Relaxed point defects in Cs2MgP2S6 (P21/c)

Each is one defect in a periodic cell, named by the atoms that it adds and removes. Nearby atoms may have rearranged, and its site needn't be the most stable one. Unless it was free, the lattice is the bulk crystal's, which may come from another functional.

Cl in place of one S atom (ClCs12Mg6P12S35, charge +1), relaxed in r2SCAN+rVV10:
66
Lattice="-7.1186 0 -7.1664 0 -12.6335 0 -11.1708 0 8.5318" pbc="T T T"
S -5.382 -5.319 -5.326
S -8.532 -0.872 -5.188
S -8.23 -7.193 -5.102
P -7.004 -5.822 -4.259
Cs -5.167 -2.185 -3.673
S -8.111 -4.285 -3.538
Cs -11.268 -2.226 -3.311
S -5.085 -8.355 -3.164
Cs -7.959 -10.432 -3.13
Mg -9.649 -6.338 -3.119
S -11.202 -8.382 -2.658
P -6.2 -6.824 -2.447
P -12.308 -6.825 -1.977
S -1.841 -0.999 -1.736
S -4.982 -5.447 -1.603
S -4.693 -11.752 -1.496
S -7.826 -7.347 -1.387
S -7.928 -1.018 -1.352
S -11.082 -5.439 -1.157
Cl -10.704 -11.733 -1.088
S -13.94 -7.307 -0.917
S -13.959 -0.968 -0.811
P -3.46 -0.497 -0.668
P -9.444 -0.621 -0.186
Cs -1.634 -4.167 -0.081
S -4.586 -2.03 0.041
P -15.62 -0.485 0.234
S -1.549 -10.595 0.423
Cs -7.708 -4.231 0.359
S -10.707 -2.042 0.363
Mg -6.04 -12.586 0.514
Cs -4.439 -8.47 0.532
S -7.687 -10.595 0.831
Cs -13.889 -4.198 0.827
S -16.723 -2.034 0.923
Cs -10.56 -8.383 1.042
Mg -12.264 -0.06 0.999
P -2.645 -12.134 1.146
S -13.71 -10.604 1.364
Cs -16.652 -8.462 1.444
P -8.755 -12.116 1.589
P -14.848 -12.13 2.067
S -4.262 -11.633 2.241
S -4.348 -5.371 2.286
S -7.554 -0.866 2.42
S -7.214 -7.219 2.529
S -10.426 -11.65 2.576
S -10.452 -5.269 2.76
S -13.647 -0.89 2.929
S -13.302 -7.164 2.973
S -16.482 -11.633 3.106
P -5.977 -5.846 3.356
P -12.082 -5.789 3.817
S -7.074 -4.285 4.041
Mg -8.638 -6.306 4.492
S -13.189 -4.252 4.53
Cs -10.279 -2.167 4.471
Cs -7.062 -10.418 4.587
S -10.189 -8.345 4.905
Mg -14.726 -6.303 4.95
Cs -13.13 -10.45 5.071
P -11.287 -6.801 5.628
S -9.728 -11.757 6.549
S -10.052 -5.438 6.471
S -12.91 -7.299 6.694
Mg -11.173 -0.003 8.517

Cl in place of one S atom (ClCs12Mg6P12S35, charge -1), loosely relaxed in r2SCAN+rVV10:
66
Lattice="-7.1186 0 -7.1664 0 -12.6335 0 -11.1708 0 8.5318" pbc="T T T"
S -5.361 -11.767 -5.388
S -8.603 -0.847 -5.186
S -8.282 -6.969 -5.096
P -6.801 -5.611 -4.491
Cs -5.429 -2.363 -3.718
Cs -11.482 -2.018 -3.207
Cs -8.104 -10.312 -3.087
S -5.106 -8.356 -3.13
Mg -9.595 -6.081 -3.081
S -11.163 -8.318 -2.752
Cl -8.775 -3.823 -2.815
P -6.174 -6.689 -2.612
P -12.31 -6.852 -1.973
S -4.881 -5.379 -1.724
S -1.842 -1.024 -1.75
S -4.688 -11.762 -1.573
S -7.79 -7.136 -1.478
S -7.892 -0.792 -1.278
S -11.156 -5.499 -1.052
S -10.804 -11.669 -1.011
S -13.952 -7.423 -0.95
S -14.012 -1.041 -0.791
P -3.48 -0.496 -0.712
P -9.543 -0.407 -0.217
Cs -1.705 -4.188 -0.094
S -4.595 -2.012 0.027
Mg -0.034 -0.047 -0.011
P -15.658 -0.553 0.248
S -1.551 -10.599 0.368
Cs -7.658 -4.087 0.403
Mg -6.108 -12.554 0.451
Cs -4.412 -8.329 0.506
S -10.624 -1.983 0.455
Cs -13.876 -4.248 0.836
Cs -10.471 -8.441 0.947
S -16.785 -2.1 0.91
S -7.641 -10.522 0.972
Mg -12.207 -0.004 0.957
P -2.68 -12.114 1.097
S -13.801 -10.641 1.407
Cs -16.84 -8.641 1.468
P -8.761 -12.078 1.625
P -14.884 -12.211 2.088
S -4.298 -11.547 2.143
S -4.396 -5.226 2.334
S -7.532 -0.835 2.436
S -7.184 -7.173 2.517
S -10.397 -11.614 2.693
S -10.327 -5.361 2.779
S -13.13 -7.294 2.936
S -13.645 -0.944 2.914
S -16.195 -5.722 2.997
P -5.989 -5.799 3.399
P -11.98 -5.879 3.791
S -7.115 -4.295 4.163
Cs -10.247 -2.19 4.386
Mg -8.599 -6.379 4.533
S -13.097 -4.34 4.474
Cs -6.951 -10.503 4.61
Mg -14.648 -6.414 4.874
Cs -13.114 -10.493 5.028
S -10.142 -8.424 4.951
P -11.239 -6.864 5.634
S -10.037 -5.499 6.504
S -9.747 -11.807 6.561
S -12.894 -7.353 6.662

Cl in place of one S atom (ClCs12Mg6P12S35, atomic moments summing to 0.6 μB), relaxed in r2SCAN+rVV10:
66
Lattice="-7.1186 0 -7.1664 0 -12.6335 0 -11.1708 0 8.5318" pbc="T T T"
S -8.288 -7.051 -5.169
S -8.562 -0.876 -5.199
P -6.821 -5.876 -4.455
Cs -5.314 -2.249 -3.701
Cs -11.373 -2.104 -3.2
S -5.084 -8.376 -3.124
Mg -9.649 -6.171 -3.101
Cl -8.55 -3.995 -3.065
Cs -8.057 -10.456 -3.04
S -11.16 -8.334 -2.735
P -6.184 -6.787 -2.519
P -12.308 -6.844 -1.992
S -1.819 -0.985 -1.757
S -4.969 -5.392 -1.7
S -4.677 -11.752 -1.541
S -7.832 -7.243 -1.477
S -7.894 -0.918 -1.265
S -11.125 -5.477 -1.101
S -10.78 -11.729 -1.037
S -13.943 -7.381 -0.952
S -14.004 -1.016 -0.811
P -3.454 -0.491 -0.702
P -9.538 -0.466 -0.214
Cs -1.656 -4.129 -0.119
S -4.559 -2.032 0.007
Mg -0.009 -0.016 -0.004
P -15.638 -0.524 0.243
S -1.547 -10.589 0.421
Cs -7.718 -4.128 0.388
Mg -6.099 -12.606 0.456
Cs -4.483 -8.454 0.541
S -10.632 -2.024 0.48
Cs -13.815 -4.186 0.804
S -7.643 -10.562 0.921
S -16.757 -2.069 0.93
Mg -12.191 -0.009 0.938
Cs -10.547 -8.474 0.983
P -2.658 -12.132 1.122
S -13.754 -10.618 1.376
Cs -16.718 -8.594 1.397
P -8.748 -12.113 1.612
P -14.852 -12.171 2.072
S -4.283 -11.621 2.182
S -4.371 -5.295 2.297
S -7.517 -0.858 2.438
S -7.206 -7.19 2.506
S -10.379 -11.63 2.678
S -10.405 -5.33 2.759
S -13.628 -0.911 2.907
S -13.242 -7.221 2.966
S -16.31 -5.55 3.042
S -16.491 -11.691 3.128
P -5.987 -5.821 3.365
P -12.038 -5.831 3.806
S -7.097 -4.293 4.095
Cs -10.241 -2.167 4.397
Mg -8.616 -6.35 4.501
S -13.146 -4.293 4.515
Cs -6.961 -10.501 4.589
S -10.172 -8.387 4.915
Cs -13.09 -10.489 5.031
Mg -14.647 -6.372 4.963
P -11.259 -6.835 5.628
S -10.037 -5.475 6.483
S -9.74 -11.784 6.561
S -12.893 -7.331 6.693

Cl in place of one S atom (ClCs12Mg6P12S35, charge +1), loosely relaxed in HSE06:
66
Lattice="-7.1186 0 -7.1664 0 -12.6335 0 -11.1708 0 8.5318" pbc="T T T"
Mg -7.11 -12.625 -7.15
S -5.395 -5.288 -5.374
S -8.285 -7.082 -5.157
S -8.544 -0.881 -5.196
P -6.913 -5.931 -4.34
Cs -5.102 -2.039 -3.693
Cl -8.045 -4.28 -3.563
Mg -3.496 -6.325 -3.507
S -5.14 -8.307 -3.16
Cs -11.352 -2.103 -3.217
Mg -9.745 -6.454 -3.123
Cs -8.031 -10.563 -2.985
S -11.257 -8.419 -2.683
P -6.22 -6.787 -2.43
P -12.326 -6.852 -1.982
S -1.804 -0.952 -1.734
S -5.031 -5.387 -1.647
S -4.664 -11.745 -1.496
S -7.891 -7.229 -1.446
S -7.903 -1.029 -1.274
S -11.057 -5.514 -1.162
S -10.757 -11.79 -1.069
S -13.957 -7.305 -0.93
S -14.011 -0.986 -0.818
P -3.43 -0.476 -0.675
Cs -1.62 -4.067 -0.211
P -9.535 -0.518 -0.231
S -4.534 -2.025 -0.004
P -15.632 -0.496 0.244
S -1.546 -10.596 0.485
Cs -7.748 -4.1 0.487
S -10.642 -2.045 0.474
Mg -6.096 -0.008 0.454
Cs -4.513 -8.56 0.569
Cs -13.751 -4.114 0.784
S -7.655 -10.616 0.868
Mg -12.188 -0.002 0.902
Cs -10.607 -8.52 1.045
S -16.727 -2.031 0.961
P -2.657 -12.141 1.153
S -13.739 -10.601 1.332
Cs -16.627 -8.552 1.368
P -8.752 -12.153 1.577
P -14.839 -12.13 2.045
S -4.286 -11.658 2.202
S -4.298 -5.364 2.332
S -7.519 -0.874 2.415
S -7.19 -7.165 2.507
S -10.376 -11.66 2.633
S -10.473 -5.324 2.763
S -13.61 -0.856 2.877
S -13.346 -7.155 3.003
S -16.464 -11.622 3.1
P -5.955 -5.836 3.375
P -12.094 -5.805 3.827
S -7.047 -4.293 4.065
Cs -10.254 -2.137 4.399
Mg -8.635 -6.309 4.48
S -13.194 -4.273 4.548
Cs -7.053 -10.501 4.593
S -10.198 -8.337 4.91
Cs -13.079 -10.496 5.035
P -11.29 -6.805 5.624
S -10.057 -5.455 6.461
S -9.749 -11.772 6.58
S -12.906 -7.306 6.707

Cl in place of one S atom (ClCs12Mg6P12S35, atomic moments summing to 0.6 μB), loosely relaxed in HSE06:
66
Lattice="-7.1186 0 -7.1664 0 -12.6335 0 -11.1708 0 8.5318" pbc="T T T"
S -8.276 -7.036 -5.161
S -8.569 -0.868 -5.211
P -6.83 -5.866 -4.429
Cs -5.318 -2.246 -3.707
Cs -11.356 -2.117 -3.21
S -5.077 -8.379 -3.107
Mg -9.651 -6.16 -3.099
Cl -8.564 -3.987 -3.078
Cs -8.064 -10.462 -3.025
S -11.164 -8.319 -2.739
P -6.178 -6.793 -2.529
P -12.309 -6.838 -1.999
S -4.97 -5.401 -1.723
S -1.815 -0.983 -1.741
S -4.672 -11.758 -1.531
S -7.83 -7.239 -1.506
S -7.888 -0.908 -1.259
S -11.13 -5.485 -1.105
S -10.773 -11.737 -1.027
S -13.943 -7.371 -0.971
S -14.001 -1.007 -0.793
P -3.449 -0.487 -0.7
P -9.527 -0.459 -0.21
Cs -1.655 -4.119 -0.126
S -4.554 -2.019 -0.001
Mg -0.01 -0.018 -0.005
P -15.635 -0.52 0.248
S -1.552 -10.6 0.423
Cs -7.723 -4.11 0.366
Mg -6.103 -12.606 0.454
S -10.621 -2.007 0.476
Cs -4.483 -8.464 0.554
Cs -13.806 -4.182 0.792
S -7.652 -10.572 0.933
S -16.748 -2.058 0.93
Mg -12.191 -0.009 0.939
Cs -10.55 -8.479 0.996
P -2.663 -12.134 1.113
S -13.765 -10.633 1.381
Cs -16.71 -8.613 1.397
P -8.757 -12.116 1.611
P -14.862 -12.177 2.07
S -4.288 -11.626 2.161
S -4.366 -5.305 2.305
S -7.523 -0.845 2.434
S -7.197 -7.179 2.514
S -10.387 -11.638 2.667
S -10.401 -5.341 2.773
S -13.635 -0.905 2.897
S -13.236 -7.213 2.969
S -16.5 -11.699 3.114
S -16.33 -5.561 3.067
P -5.978 -5.823 3.369
P -12.032 -5.839 3.811
S -7.087 -4.305 4.094
Cs -10.239 -2.169 4.384
Mg -8.616 -6.348 4.502
S -13.145 -4.311 4.508
Cs -6.964 -10.501 4.598
S -10.178 -8.374 4.93
Cs -13.092 -10.494 5.041
Mg -14.644 -6.382 4.957
P -11.265 -6.829 5.627
S -10.04 -5.485 6.482
S -9.734 -11.788 6.575
S -12.896 -7.323 6.684

Cl in place of one S atom (ClCs12Mg6P12S35, charge -1), relaxed in HSE06:
66
Lattice="-7.1186 0 -7.1664 0 -12.6335 0 -11.1708 0 8.5318" pbc="T T T"
S -8.612 -0.846 -5.2
S -8.256 -6.95 -5.092
P -6.796 -5.599 -4.469
Cs -5.432 -2.39 -3.727
Cs -11.476 -2.035 -3.216
Cs -8.102 -10.295 -3.074
S -5.115 -8.352 -3.119
Mg -9.589 -6.074 -3.085
S -11.164 -8.307 -2.753
Cl -8.792 -3.815 -2.814
P -6.172 -6.688 -2.624
P -12.306 -6.847 -1.983
S -4.885 -5.385 -1.74
S -1.841 -1.015 -1.734
S -4.681 -11.761 -1.563
S -7.79 -7.125 -1.503
S -7.891 -0.783 -1.265
S -11.153 -5.513 -1.051
S -10.8 -11.674 -1
S -13.946 -7.412 -0.97
S -14.011 -1.031 -0.776
P -3.478 -0.49 -0.708
P -9.538 -0.399 -0.209
Cs -1.702 -4.2 -0.094
S -4.592 -1.999 0.019
Mg -0.036 -0.049 -0.011
P -15.656 -0.55 0.253
Mg -6.114 -12.551 0.448
S -1.556 -10.608 0.373
Cs -7.661 -4.089 0.365
Cs -4.414 -8.325 0.517
S -10.613 -1.969 0.456
Cs -13.882 -4.256 0.845
S -16.777 -2.091 0.908
S -7.656 -10.528 0.987
Cs -10.477 -8.439 0.956
Mg -12.208 -0.005 0.957
P -2.682 -12.118 1.089
S -13.808 -10.655 1.41
Cs -16.838 -8.63 1.484
P -8.769 -12.081 1.625
P -14.89 -12.217 2.082
S -4.301 -11.556 2.122
S -4.394 -5.238 2.346
S -7.54 -0.826 2.431
S -7.181 -7.162 2.523
S -10.405 -11.623 2.681
S -10.321 -5.369 2.793
S -13.122 -7.281 2.937
S -13.651 -0.938 2.904
S -16.205 -5.747 3.012
S -16.534 -11.775 3.128
P -5.984 -5.802 3.405
P -11.972 -5.882 3.797
S -7.108 -4.306 4.161
Cs -10.246 -2.203 4.375
Mg -8.598 -6.379 4.535
S -13.09 -4.352 4.466
Cs -6.952 -10.494 4.621
Mg -14.649 -6.42 4.868
Cs -13.119 -10.484 5.035
S -10.145 -8.416 4.956
P -11.24 -6.863 5.629
S -10.039 -5.512 6.502
S -9.745 -11.815 6.571
S -12.892 -7.349 6.646
